Relaxed structures from a DFT study of S on N's site at the inversion domain boundary of the type IDB* on (10-10) in GaN (P63mc)

They can include metastable forms and reference structures, such as a clean host or a free molecule. Learned potentials proposed many of the starting structures, and made any amorphous part.

A guest at one site (Ga144N143S, charge +1), relaxed in r2SCAN:
288
Lattice="9.551 0 0 0 10.3685 0 0 0 33.1744" pbc="T T T"
N 3.21 3.192 0.811
N 9.526 3.192 0.812
Ga 3.211 10.31 0.839
Ga 9.525 10.31 0.839
N 6.368 3.187 0.865
Ga 6.368 5.139 0.86
Ga 3.186 5.155 0.85
Ga 9.55 5.155 0.85
N 3.202 8.373 0.854
N 6.368 8.372 0.866
N 9.535 8.373 0.854
Ga 6.368 10.326 0.856
Ga 1.593 2.45 1.494
Ga 1.593 7.793 1.749
N 1.593 0.551 1.756
N 4.777 0.598 1.791
N 7.959 0.598 1.791
Ga 4.779 2.547 1.777
Ga 7.957 2.547 1.777
N 1.593 5.838 1.754
N 4.774 5.771 1.792
N 7.962 5.771 1.792
Ga 4.782 7.727 1.78
Ga 7.954 7.727 1.78
S 1.592 3.215 3.62
N 4.804 3.197 3.629
N 7.931 3.197 3.629
Ga 4.777 5.16 3.635
Ga 7.958 5.16 3.635
Ga 1.592 5.483 3.632
N 1.592 8.384 3.629
N 4.791 8.374 3.621
N 7.944 8.374 3.621
Ga 1.592 10.349 3.632
Ga 4.799 10.312 3.62
Ga 7.937 10.312 3.62
N 3.209 0.551 4.574
N 6.368 0.603 4.56
N 9.526 0.551 4.574
Ga 6.367 2.552 4.559
N 3.212 5.843 4.573
N 6.368 5.78 4.558
N 9.523 5.843 4.573
Ga 6.368 7.728 4.555
Ga 3.21 7.794 4.567
Ga 9.525 7.794 4.567
Ga 3.408 2.449 4.695
Ga 9.327 2.449 4.695
N 3.21 3.207 6.439
N 6.367 3.203 6.4
N 9.523 3.208 6.439
Ga 3.19 5.161 6.416
Ga 6.367 5.152 6.414
Ga 9.544 5.161 6.416
N 3.185 8.386 6.412
N 6.367 8.388 6.389
N 9.549 8.386 6.412
Ga 6.367 10.333 6.419
Ga 3.188 10.315 6.45
Ga 9.546 10.315 6.45
N 1.591 0.599 7.292
N 4.78 0.599 7.302
N 7.954 0.599 7.302
Ga 1.591 2.575 7.302
Ga 4.8 2.583 7.345
Ga 7.934 2.583 7.345
N 1.591 5.765 7.287
N 4.779 5.776 7.293
N 7.955 5.776 7.293
Ga 1.591 7.747 7.295
Ga 4.783 7.755 7.298
Ga 7.951 7.755 7.298
N 1.591 2.641 9.235
Ga 1.591 5.837 9.249
N 1.591 7.817 9.229
N 4.776 7.822 9.232
N 7.957 7.822 9.232
Ga 4.777 0.65 9.262
Ga 7.956 0.65 9.262
Ga 1.591 0.66 9.254
N 4.781 2.632 9.263
N 7.951 2.632 9.263
Ga 4.775 5.841 9.251
Ga 7.957 5.841 9.251
N 0.001 0.023 10.127
N 3.18 0.023 10.127
N 6.366 0.02 10.135
Ga 0 3.267 10.131
Ga 3.181 3.267 10.131
N 3.183 5.209 10.124
N 6.366 5.211 10.129
N 9.549 5.209 10.125
Ga 0 8.447 10.12
Ga 3.181 8.447 10.12
Ga 6.366 8.446 10.126
Ga 6.366 3.269 10.15
Ga -0.001 0.676 11.978
Ga 3.181 0.676 11.978
Ga 6.366 0.676 11.983
N 0 2.626 11.964
N 3.181 2.626 11.964
N 6.366 2.625 11.977
Ga 3.182 5.862 11.975
Ga 6.366 5.863 11.979
Ga 9.55 5.862 11.975
N 3.182 7.811 11.957
N 6.366 7.81 11.962
N 9.55 7.811 11.957
N 1.59 0.032 12.878
N 4.772 0.032 12.878
N 7.959 0.032 12.878
Ga 1.59 3.264 12.887
Ga 4.771 3.264 12.889
Ga 7.96 3.264 12.889
N 1.59 5.217 12.876
N 4.773 5.217 12.877
N 7.959 5.217 12.877
Ga 1.59 8.447 12.881
Ga 4.773 8.447 12.882
Ga 7.959 8.447 12.882
Ga 1.59 0.673 14.722
Ga 4.773 0.673 14.723
Ga 7.958 0.673 14.723
N 1.59 2.625 14.717
N 4.773 2.625 14.718
N 7.959 2.625 14.718
Ga 1.59 5.858 14.72
Ga 4.773 5.858 14.721
Ga 7.958 5.858 14.721
N 1.59 7.81 14.713
N 4.773 7.81 14.714
N 7.958 7.81 14.714
N 3.182 0.033 15.631
N 6.366 0.033 15.63
N 9.55 0.033 15.631
Ga 3.181 3.265 15.637
Ga 6.366 3.265 15.636
Ga 9.55 3.265 15.637
N 3.182 5.218 15.63
N 6.366 5.218 15.629
N 9.55 5.218 15.63
Ga 3.182 8.449 15.634
Ga 6.366 8.449 15.634
Ga 9.55 8.449 15.634
Ga 3.182 0.674 17.471
Ga 6.366 0.674 17.471
Ga 9.55 0.674 17.471
N 3.182 2.626 17.469
N 6.366 2.626 17.468
N 9.55 2.626 17.469
Ga 3.182 5.858 17.47
Ga 6.366 5.858 17.47
Ga 9.55 5.858 17.47
N 3.182 7.811 17.467
N 6.366 7.811 17.466
N 9.55 7.811 17.467
N 1.59 0.035 18.383
N 4.774 0.035 18.383
N 7.958 0.035 18.383
Ga 1.59 3.267 18.385
Ga 4.774 3.267 18.384
Ga 7.958 3.267 18.384
N 1.59 5.219 18.383
N 4.774 5.219 18.382
N 7.958 5.219 18.382
Ga 1.59 8.451 18.383
Ga 4.774 8.451 18.383
Ga 7.958 8.451 18.383
Ga 1.591 0.674 20.222
Ga 4.774 0.674 20.222
Ga 7.958 0.674 20.222
N 1.591 2.628 20.22
N 4.774 2.628 20.22
N 7.958 2.628 20.22
Ga 1.591 5.859 20.221
Ga 4.774 5.859 20.221
Ga 7.958 5.859 20.221
N 1.591 7.812 20.22
N 4.774 7.812 20.219
N 7.958 7.812 20.219
N 3.183 0.037 21.136
N 6.366 0.037 21.136
N 9.55 0.037 21.136
Ga -0.001 3.273 21.126
Ga 3.183 3.273 21.126
Ga 6.366 3.273 21.126
N 3.183 5.222 21.135
N 6.366 5.222 21.135
N 9.55 5.222 21.135
Ga -0.001 8.457 21.127
Ga 3.183 8.457 21.127
Ga 6.366 8.457 21.127
Ga 0 0.677 22.979
Ga 3.183 0.677 22.979
Ga 6.367 0.677 22.979
N 0 2.621 22.967
N 3.183 2.621 22.967
N 6.367 2.621 22.967
Ga 0 5.862 22.978
Ga 3.183 5.862 22.978
Ga 6.367 5.862 22.978
N 0 7.806 22.968
N 3.183 7.806 22.968
N 6.367 7.806 22.968
Ga 1.592 3.253 23.847
Ga 4.775 3.254 23.845
Ga 7.959 3.254 23.845
Ga 1.592 8.437 23.849
Ga 4.775 8.437 23.848
Ga 7.959 8.437 23.848
N 1.591 0.049 23.861
N 4.775 0.049 23.86
N 7.959 0.049 23.86
N 1.591 5.234 23.86
N 4.775 5.234 23.859
N 7.959 5.234 23.859
N 1.592 3.187 25.796
N 4.775 3.187 25.794
N 7.961 3.187 25.794
Ga 1.592 5.168 25.8
Ga 4.776 5.168 25.798
Ga 7.96 5.168 25.798
N 1.592 8.371 25.799
N 4.775 8.371 25.798
N 7.96 8.371 25.798
Ga 1.592 10.351 25.8
Ga 4.775 10.351 25.799
Ga 7.96 10.351 25.799
N 0 0.613 26.691
N 3.184 0.613 26.691
N 6.368 0.613 26.688
Ga 0 2.557 26.665
Ga 3.185 2.557 26.665
Ga 6.368 2.557 26.659
N 0 5.798 26.691
N 3.184 5.798 26.691
N 6.368 5.798 26.688
Ga 0.001 7.741 26.67
Ga 3.184 7.741 26.67
Ga 6.368 7.741 26.667
N 0 3.195 28.52
N 3.186 3.195 28.52
N 6.368 3.196 28.509
Ga 0 5.144 28.522
Ga 3.185 5.144 28.522
Ga 6.368 5.145 28.519
N 0.001 8.378 28.525
N 3.185 8.378 28.525
N 6.368 8.378 28.522
Ga 0.001 10.327 28.522
Ga 3.185 10.327 28.522
Ga 6.368 10.326 28.518
N 1.593 0.602 29.441
N 4.778 0.602 29.439
N 7.958 0.602 29.439
Ga 1.593 2.555 29.417
Ga 4.783 2.556 29.413
Ga 7.954 2.556 29.413
N 1.593 5.787 29.441
N 4.778 5.788 29.44
N 7.959 5.788 29.44
Ga 1.593 7.741 29.43
Ga 4.778 7.74 29.428
Ga 7.959 7.74 29.428
N 1.593 3.19 31.269
N 4.793 3.196 31.258
N 7.943 3.196 31.258
Ga 1.593 5.145 31.267
Ga 4.782 5.149 31.268
Ga 7.955 5.149 31.268
N 1.593 8.376 31.282
N 4.78 8.375 31.278
N 7.957 8.375 31.278
Ga 1.593 10.327 31.268
Ga 4.782 10.325 31.265
Ga 7.955 10.325 31.265
Ga 3.209 2.553 32.135
Ga 9.528 2.553 32.135
N 3.189 0.601 32.192
N 6.368 0.598 32.201
N 9.548 0.601 32.192
Ga 6.368 2.551 32.186
N 0 5.782 32.195
N 3.186 5.782 32.195
N 6.368 5.783 32.206
Ga 3.188 7.733 32.18
Ga 6.368 7.736 32.191
Ga 9.549 7.733 32.18

A guest at one site (Ga144N143S, charge +1), relaxed in r2SCAN:
288
Lattice="9.551 0 0 0 10.3685 0 0 0 33.1744" pbc="T T T"
Ga 3.409 10.226 0.724
Ga 9.326 10.226 0.724
N 3.212 3.245 0.851
N 6.368 3.183 0.865
N 9.523 3.245 0.851
Ga 6.368 5.134 0.862
Ga 3.21 5.2 0.851
Ga 9.525 5.2 0.851
N 3.209 8.325 0.851
N 9.526 8.325 0.851
N 6.368 8.375 0.865
Ga 6.368 10.327 0.859
S 1.592 0.616 1.806
N 4.804 0.6 1.796
N 7.931 0.6 1.796
Ga 4.778 2.561 1.79
Ga 7.957 2.561 1.79
Ga 1.592 2.884 1.794
N 1.592 5.786 1.796
N 4.791 5.776 1.803
N 7.944 5.776 1.803
Ga 4.798 7.713 1.805
Ga 7.937 7.713 1.805
Ga 1.592 7.751 1.795
N 4.773 3.177 3.632
N 7.962 3.177 3.632
Ga 4.781 5.134 3.646
Ga 7.954 5.134 3.646
N 4.776 8.373 3.633
N 7.959 8.373 3.633
Ga 4.778 10.323 3.65
Ga 7.957 10.323 3.65
N 1.592 3.243 3.671
Ga 1.592 5.199 3.677
N 1.592 8.327 3.669
Ga 1.592 10.227 3.936
N 3.21 0.598 4.616
N 6.368 0.592 4.56
N 9.525 0.598 4.616
Ga 6.368 2.541 4.559
Ga 3.186 2.556 4.568
Ga 9.549 2.557 4.568
N 3.201 5.777 4.571
N 6.368 5.776 4.559
N 9.534 5.777 4.571
Ga 3.21 7.712 4.578
Ga 6.368 7.727 4.561
Ga 9.525 7.712 4.578
N 3.185 3.198 6.4
N 6.368 3.199 6.389
N 9.55 3.198 6.4
Ga 3.187 5.141 6.43
Ga 6.368 5.144 6.418
Ga 9.548 5.141 6.43
N 3.188 8.385 6.402
N 6.368 8.383 6.391
N 9.547 8.385 6.402
Ga 6.368 10.327 6.422
Ga 3.207 10.328 6.477
Ga 9.528 10.328 6.477
N 1.592 0.588 7.305
N 4.793 0.594 7.315
N 7.942 0.594 7.315
Ga 1.592 2.573 7.298
Ga 4.781 2.575 7.298
Ga 7.955 2.575 7.298
N 1.592 5.775 7.291
N 4.779 5.773 7.295
N 7.956 5.773 7.295
Ga 1.592 7.754 7.294
Ga 4.781 7.752 7.297
Ga 7.954 7.752 7.297
N 1.592 2.645 9.233
N 4.777 2.647 9.234
N 7.958 2.647 9.234
Ga 1.592 5.846 9.249
N 1.592 7.828 9.229
N 4.777 7.826 9.231
N 7.958 7.827 9.231
Ga 1.592 0.666 9.262
Ga 4.782 0.668 9.265
Ga 7.953 0.668 9.265
Ga 4.777 5.845 9.251
Ga 7.958 5.845 9.251
N 3.186 0.031 10.129
N 6.368 0.03 10.139
N 9.55 0.031 10.129
Ga 0 3.273 10.121
Ga 3.184 3.273 10.121
Ga 6.368 3.274 10.124
N 0.001 5.216 10.125
N 3.183 5.216 10.125
N 6.368 5.216 10.128
Ga 0 8.455 10.118
Ga 3.185 8.455 10.118
Ga 6.368 8.455 10.122
Ga 0 0.682 11.977
Ga 3.184 0.682 11.977
Ga 6.368 0.683 11.982
N 0 2.632 11.958
N 3.184 2.632 11.958
N 6.368 2.632 11.96
Ga 0 5.867 11.973
Ga 3.184 5.867 11.973
Ga 6.368 5.867 11.975
N 0 7.816 11.956
N 3.184 7.816 11.956
N 6.368 7.816 11.959
N 1.592 0.037 12.876
N 4.775 0.037 12.879
N 7.961 0.037 12.879
Ga 1.592 3.269 12.879
Ga 4.775 3.269 12.88
Ga 7.96 3.269 12.88
N 1.592 5.222 12.874
N 4.775 5.222 12.875
N 7.96 5.222 12.875
Ga 1.592 8.452 12.877
Ga 4.775 8.452 12.879
Ga 7.96 8.452 12.879
Ga 1.592 0.677 14.718
Ga 4.775 0.677 14.72
Ga 7.96 0.677 14.72
N 1.592 2.629 14.711
N 4.776 2.629 14.712
N 7.96 2.629 14.712
Ga 1.592 5.861 14.717
Ga 4.775 5.861 14.717
Ga 7.96 5.861 14.717
N 1.592 7.813 14.71
N 4.776 7.813 14.711
N 7.96 7.813 14.711
N 0.001 0.036 15.628
N 3.183 0.036 15.628
N 6.368 0.036 15.628
Ga 0 3.268 15.63
Ga 3.184 3.268 15.63
Ga 6.368 3.268 15.63
N 0 5.221 15.627
N 3.184 5.221 15.627
N 6.368 5.221 15.627
Ga 0 8.452 15.63
Ga 3.184 8.452 15.63
Ga 6.368 8.452 15.63
Ga 0 0.676 17.466
Ga 3.184 0.676 17.466
Ga 6.368 0.676 17.466
N 0 2.628 17.465
N 3.184 2.628 17.465
N 6.368 2.628 17.465
Ga 0 5.86 17.466
Ga 3.184 5.86 17.466
Ga 6.368 5.86 17.466
N 0 7.812 17.464
N 3.184 7.812 17.464
N 6.368 7.812 17.464
N 1.592 0.036 18.38
N 4.776 0.036 18.38
N 7.96 0.036 18.38
Ga 1.592 3.269 18.379
Ga 4.776 3.268 18.379
Ga 7.959 3.268 18.379
N 1.592 5.22 18.38
N 4.776 5.22 18.38
N 7.959 5.22 18.38
Ga 1.592 8.453 18.378
Ga 4.776 8.453 18.378
Ga 7.959 8.453 18.378
Ga 1.592 0.675 20.216
Ga 4.776 0.675 20.216
Ga 7.959 0.675 20.216
N 1.592 2.628 20.217
N 4.776 2.628 20.217
N 7.959 2.628 20.217
Ga 1.592 5.859 20.217
Ga 4.776 5.859 20.217
Ga 7.959 5.859 20.217
N 1.592 7.812 20.216
N 4.776 7.812 20.216
N 7.959 7.812 20.216
N 0.001 0.038 21.131
N 3.184 0.038 21.131
N 6.368 0.038 21.132
Ga 0 3.273 21.122
Ga 3.184 3.273 21.122
Ga 6.368 3.273 21.122
N 0 5.222 21.133
N 3.184 5.222 21.133
N 6.368 5.222 21.133
Ga 0 8.457 21.121
Ga 3.184 8.457 21.121
Ga 6.368 8.457 21.121
Ga 0.001 0.678 22.971
Ga 3.183 0.678 22.971
Ga 6.368 0.678 22.972
N 0.001 2.621 22.966
N 3.183 2.621 22.966
N 6.368 2.621 22.966
Ga 0.001 5.861 22.974
Ga 3.184 5.861 22.974
Ga 6.368 5.861 22.974
N 0.001 7.805 22.964
N 3.183 7.805 22.964
N 6.368 7.805 22.964
Ga 1.592 3.253 23.844
Ga 4.775 3.253 23.844
Ga 7.96 3.253 23.844
Ga 1.592 8.436 23.842
Ga 4.775 8.436 23.841
Ga 7.96 8.436 23.841
N 1.592 0.048 23.855
N 4.775 0.048 23.852
N 7.96 0.048 23.852
N 1.592 5.234 23.859
N 4.775 5.234 23.858
N 7.96 5.234 23.858
N 1.592 3.188 25.796
N 4.774 3.188 25.796
N 7.961 3.188 25.796
Ga 1.592 5.168 25.797
Ga 4.775 5.168 25.795
Ga 7.96 5.168 25.795
N 1.592 8.371 25.795
N 4.775 8.372 25.793
N 7.961 8.372 25.793
Ga 1.592 10.352 25.791
Ga 4.773 10.353 25.788
Ga 7.962 10.353 25.788
N 0.001 0.614 26.684
N 3.183 0.614 26.684
N 6.368 0.615 26.671
Ga 0.001 2.558 26.666
Ga 3.183 2.558 26.666
Ga 6.368 2.559 26.661
N 0 5.797 26.691
N 3.184 5.797 26.691
N 6.368 5.797 26.686
Ga 0 7.741 26.663
Ga 3.184 7.741 26.663
Ga 6.368 7.74 26.659
N 0.002 3.193 28.524
N 3.182 3.193 28.524
N 6.368 3.195 28.518
Ga 0 5.142 28.52
Ga 3.184 5.142 28.52
Ga 6.368 5.143 28.515
N 0 8.377 28.522
N 3.184 8.377 28.522
N 6.368 8.377 28.515
Ga 0.002 10.326 28.511
Ga 3.182 10.326 28.511
Ga 6.368 10.325 28.491
N 1.592 0.599 29.438
N 4.783 0.605 29.412
N 7.952 0.605 29.412
Ga 1.592 2.553 29.428
Ga 4.778 2.559 29.422
Ga 7.958 2.559 29.422
N 1.592 5.783 29.442
N 4.778 5.783 29.439
N 7.958 5.783 29.439
Ga 1.592 7.737 29.423
Ga 4.779 7.735 29.42
Ga 7.956 7.735 29.42
Ga 4.8 10.326 31.221
Ga 7.935 10.326 31.221
N 1.592 3.18 31.285
N 4.779 3.188 31.276
N 7.956 3.188 31.276
Ga 1.592 5.134 31.267
Ga 4.783 5.139 31.265
Ga 7.952 5.139 31.266
N 1.592 8.375 31.278
N 4.781 8.375 31.272
N 7.954 8.375 31.272
Ga 1.592 10.323 31.26
N 3.211 0.599 32.154
N 6.368 0.593 32.194
N 9.524 0.599 32.154
Ga 3.19 2.562 32.19
Ga 6.368 2.551 32.191
Ga 9.545 2.562 32.19
N 3.186 5.779 32.183
N 6.368 5.779 32.205
N 9.549 5.779 32.183
Ga 3.188 7.716 32.161
Ga 6.368 7.731 32.191
Ga 9.548 7.716 32.161

A guest at one site (Ga144N143S, charge +1), relaxed in r2SCAN:
288
Lattice="9.551 0 0 0 10.3685 0 0 0 33.1744" pbc="T T T"
S 0 3.211 0.862
N 3.212 3.193 0.872
N 6.339 3.193 0.872
Ga 3.186 5.156 0.876
Ga 6.365 5.156 0.876
Ga 0 5.479 0.873
N 0 8.38 0.871
N 3.199 8.37 0.864
N 6.352 8.37 0.864
Ga 0 10.345 0.872
Ga 3.206 10.308 0.861
Ga 6.344 10.308 0.861
N 1.617 0.55 1.816
N 7.934 0.55 1.816
N 4.775 0.6 1.802
Ga 4.775 2.552 1.808
N 1.62 5.839 1.816
N 4.775 5.776 1.802
N 7.931 5.839 1.816
Ga 4.775 7.727 1.804
Ga 1.618 7.793 1.816
Ga 7.932 7.793 1.816
Ga 1.817 2.451 1.942
Ga 7.734 2.451 1.942
N 4.775 3.188 3.649
N 4.775 8.375 3.637
N 1.619 3.194 3.687
N 7.932 3.194 3.687
Ga 4.775 5.147 3.652
Ga 1.598 5.158 3.653
Ga 7.952 5.158 3.653
N 1.594 8.374 3.658
N 7.957 8.374 3.658
Ga 1.595 10.312 3.683
Ga 4.775 10.328 3.652
Ga 7.955 10.312 3.683
N 0 0.601 4.563
N 3.189 0.601 4.571
N 6.362 0.601 4.571
Ga 0 2.546 4.575
Ga 3.208 2.549 4.616
Ga 6.343 2.549 4.616
N 0 5.775 4.556
N 3.187 5.782 4.565
N 6.363 5.782 4.565
Ga 0 7.726 4.568
Ga 3.191 7.731 4.57
Ga 6.36 7.731 4.57
N 0 3.203 6.399
N 3.19 3.209 6.426
N 6.36 3.209 6.426
Ga 0 5.148 6.421
Ga 3.185 5.154 6.426
Ga 6.365 5.154 6.426
N 0 8.387 6.395
N 3.185 8.388 6.398
N 6.365 8.388 6.398
Ga 0 10.332 6.427
Ga 3.186 10.33 6.431
Ga 6.364 10.33 6.431
N 1.592 0.595 7.293
N 4.775 0.595 7.301
N 7.958 0.595 7.293
Ga 1.589 2.576 7.302
Ga 4.775 2.577 7.323
Ga 7.961 2.576 7.302
N 1.59 5.779 7.289
N 4.775 5.782 7.294
N 7.96 5.779 7.289
Ga 1.591 7.76 7.293
Ga 4.775 7.761 7.298
Ga 7.959 7.76 7.293
Ga 1.591 0.659 9.25
Ga 7.959 0.659 9.25
N 1.591 2.64 9.235
N 4.775 2.636 9.249
N 7.96 2.64 9.235
Ga 1.591 5.845 9.245
Ga 4.775 5.845 9.249
Ga 7.959 5.845 9.245
N 1.591 7.825 9.228
N 4.775 7.826 9.233
N 7.959 7.825 9.228
Ga 4.775 0.656 9.256
N 0 0.027 10.124
N 3.181 0.027 10.126
N 6.369 0.027 10.126
Ga 0 3.269 10.121
Ga 3.181 3.269 10.124
Ga 6.369 3.269 10.124
N 0 5.213 10.122
N 3.182 5.213 10.123
N 6.368 5.213 10.123
Ga 0 8.452 10.116
Ga 3.182 8.452 10.118
Ga 6.368 8.452 10.118
Ga 0 0.68 11.971
Ga 3.182 0.68 11.972
Ga 6.368 0.68 11.972
N 0 2.629 11.958
N 3.182 2.629 11.96
N 6.368 2.629 11.96
Ga 0 5.864 11.969
Ga 3.183 5.864 11.97
Ga 6.367 5.864 11.97
N 0 7.813 11.955
N 3.183 7.813 11.956
N 6.367 7.813 11.956
N 1.591 0.035 12.874
N 4.775 0.035 12.873
N 7.959 0.035 12.874
Ga 1.591 3.266 12.878
Ga 4.775 3.266 12.877
Ga 7.96 3.266 12.878
N 1.591 5.219 12.872
N 4.775 5.219 12.872
N 7.959 5.219 12.872
Ga 1.591 8.45 12.875
Ga 4.775 8.45 12.875
Ga 7.959 8.45 12.875
Ga 1.591 0.675 14.715
Ga 4.775 0.675 14.714
Ga 7.959 0.675 14.715
N 1.591 2.627 14.711
N 4.775 2.627 14.71
N 7.959 2.627 14.711
Ga 1.591 5.86 14.713
Ga 4.775 5.86 14.713
Ga 7.959 5.86 14.713
N 1.591 7.812 14.709
N 4.775 7.812 14.709
N 7.959 7.812 14.709
N 0 0.035 15.626
N 3.183 0.035 15.625
N 6.367 0.035 15.625
Ga 0 3.267 15.628
Ga 3.183 3.267 15.627
Ga 6.367 3.267 15.627
N 0 5.219 15.625
N 3.183 5.219 15.625
N 6.367 5.219 15.625
Ga 0 8.451 15.627
Ga 3.183 8.451 15.627
Ga 6.367 8.451 15.626
Ga 0 0.675 17.463
Ga 3.183 0.675 17.463
Ga 6.367 0.675 17.463
N 0 2.627 17.462
N 3.183 2.627 17.462
N 6.367 2.627 17.462
Ga 0 5.859 17.462
Ga 3.183 5.859 17.462
Ga 6.367 5.859 17.462
N 0 7.811 17.462
N 3.183 7.812 17.462
N 6.367 7.812 17.462
N 1.592 0.036 18.378
N 4.775 0.036 18.378
N 7.959 0.036 18.378
Ga 1.592 3.268 18.375
Ga 4.775 3.268 18.375
Ga 7.959 3.268 18.375
N 1.592 5.22 18.377
N 4.775 5.22 18.377
N 7.959 5.22 18.377
Ga 1.592 8.452 18.375
Ga 4.775 8.452 18.375
Ga 7.959 8.452 18.375
Ga 1.592 0.675 20.214
Ga 4.775 0.675 20.214
Ga 7.959 0.675 20.214
N 1.591 2.628 20.213
N 4.775 2.628 20.213
N 7.96 2.628 20.213
Ga 1.591 5.859 20.213
Ga 4.775 5.859 20.213
Ga 7.959 5.859 20.213
N 1.591 7.813 20.215
N 4.775 7.813 20.215
N 7.959 7.813 20.215
N 0 0.038 21.132
N 3.183 0.038 21.131
N 6.367 0.038 21.131
Ga 0 3.273 21.118
Ga 3.183 3.273 21.116
Ga 6.368 3.273 21.116
N 0 5.222 21.131
N 3.183 5.222 21.13
N 6.368 5.222 21.13
Ga 0 8.458 21.119
Ga 3.183 8.458 21.118
Ga 6.368 8.458 21.118
Ga 0 0.678 22.972
Ga 3.183 0.678 22.971
Ga 6.368 0.678 22.971
N 0 2.622 22.962
N 3.183 2.622 22.959
N 6.368 2.622 22.959
Ga 0 5.863 22.971
Ga 3.183 5.863 22.969
Ga 6.368 5.864 22.969
N 0 7.806 22.964
N 3.183 7.807 22.963
N 6.368 7.807 22.963
Ga 1.592 3.255 23.837
Ga 4.776 3.256 23.83
Ga 7.959 3.255 23.837
Ga 1.592 8.437 23.841
Ga 4.776 8.437 23.839
Ga 7.959 8.437 23.841
N 1.592 0.05 23.857
N 4.776 0.049 23.854
N 7.959 0.05 23.857
N 1.592 5.235 23.856
N 4.776 5.236 23.852
N 7.959 5.235 23.856
N 1.593 3.186 25.789
N 4.776 3.187 25.778
N 7.958 3.186 25.789
Ga 1.593 5.167 25.793
Ga 4.776 5.167 25.789
Ga 7.959 5.167 25.793
N 1.592 8.37 25.795
N 4.776 8.37 25.791
N 7.959 8.37 25.795
Ga 1.592 10.35 25.794
Ga 4.776 10.349 25.79
Ga 7.959 10.35 25.794
Ga 3.19 2.555 26.647
Ga 6.361 2.555 26.647
N 0 0.611 26.688
N 3.185 0.611 26.686
N 6.366 0.611 26.686
Ga 0 2.554 26.651
N 0 5.796 26.688
N 3.185 5.796 26.687
N 6.366 5.796 26.687
Ga 0 7.74 26.664
Ga 3.185 7.74 26.662
Ga 6.366 7.74 26.662
N 0 3.19 28.511
N 3.201 3.196 28.499
N 6.35 3.196 28.499
Ga 0 5.141 28.516
Ga 3.189 5.144 28.516
Ga 6.362 5.144 28.516
N 0 8.375 28.524
N 3.187 8.374 28.52
N 6.364 8.374 28.52
Ga 0 10.323 28.517
Ga 3.189 10.321 28.513
Ga 6.362 10.321 28.513
N 1.596 0.6 29.434
N 4.775 0.598 29.444
N 7.955 0.6 29.434
Ga 1.616 2.553 29.375
Ga 4.775 2.552 29.427
Ga 7.935 2.553 29.375
N 1.593 5.781 29.437
N 4.775 5.782 29.448
N 7.958 5.781 29.437
Ga 1.595 7.734 29.42
Ga 4.775 7.737 29.432
Ga 7.956 7.734 29.42
N 1.618 3.191 31.228
N 7.933 3.191 31.228
N 4.775 3.185 31.282
Ga 4.775 5.137 31.277
Ga 1.594 5.153 31.268
Ga 7.957 5.153 31.268
N 1.609 8.371 31.271
N 4.775 8.37 31.283
N 7.942 8.371 31.271
Ga 1.619 10.308 31.256
Ga 4.775 10.324 31.273
Ga 7.932 10.308 31.256
Ga 0 2.449 31.91
N 0 0.55 32.172
N 3.184 0.597 32.208
N 6.367 0.597 32.208
Ga 3.186 2.546 32.194
Ga 6.364 2.546 32.194
N 0 5.837 32.171
N 3.181 5.77 32.209
N 6.37 5.77 32.209
Ga 3.189 7.725 32.198
Ga 6.362 7.725 32.198
Ga 0 7.792 32.167
